Relaxed crystal structures

Mg3ZnO4 (Pmn21), relaxed in r2SCAN+rVV10:
{"group": "Pmn2_1", "cell": {"a": 6.524, "b": 5.65, "c": 5.089}, "sites": [["Mg", "2a", 0, 0.1635, 0], ["Mg", "4b", 0.25, 0.6677, 1.0001], ["Zn", "2a", 0, 0.8322, 0.5001], ["O", "2a", 0, 0.1676, 0.3884], ["O", "2a", 0, 0.8319, 0.891], ["O", "4b", 0.2479, 0.3344, 0.8888]]}

Ca3HgO4 (Pmmn), relaxed in r2SCAN+rVV10:
{"group": "Pmmn", "origin": 2, "cell": {"a": 4.768, "b": 7.924, "c": 6.884}, "sites": [["Ca", "2a", 0.25, 0.25, 0.1559], ["Ca", "4e", 0.25, 0.0011, 0.6688], ["Hg", "2b", 0.25, 0.75, 0.1729], ["O", "2a", 0.25, 0.25, 0.8279], ["O", "2b", 0.25, 0.75, 0.8315], ["O", "4e", 0.25, 0.0091, 0.3372]]}

Ca3CdO4 (Pmmn), relaxed in r2SCAN+rVV10:
{"group": "Pmmn", "origin": 2, "cell": {"a": 4.744, "b": 7.862, "c": 6.822}, "sites": [["Ca", "2a", 0.25, 0.25, 0.1564], ["Ca", "4e", 0.25, 0.0006, 0.669], ["Cd", "2b", 0.25, 0.75, 0.1715], ["O", "2a", 0.25, 0.25, 0.8277], ["O", "2b", 0.25, 0.75, 0.8398], ["O", "4e", 0.25, 0.0017, 0.3328]]}

CaO (P63/mmc), relaxed in r2SCAN+rVV10:
{"group": "P6_3/mmc", "cell": {"a": 3.969, "c": 4.759}, "sites": [["Ca", "2c", "1/3", "2/3", 0.25], ["O", "2d", "1/3", "2/3", 0.75]]}
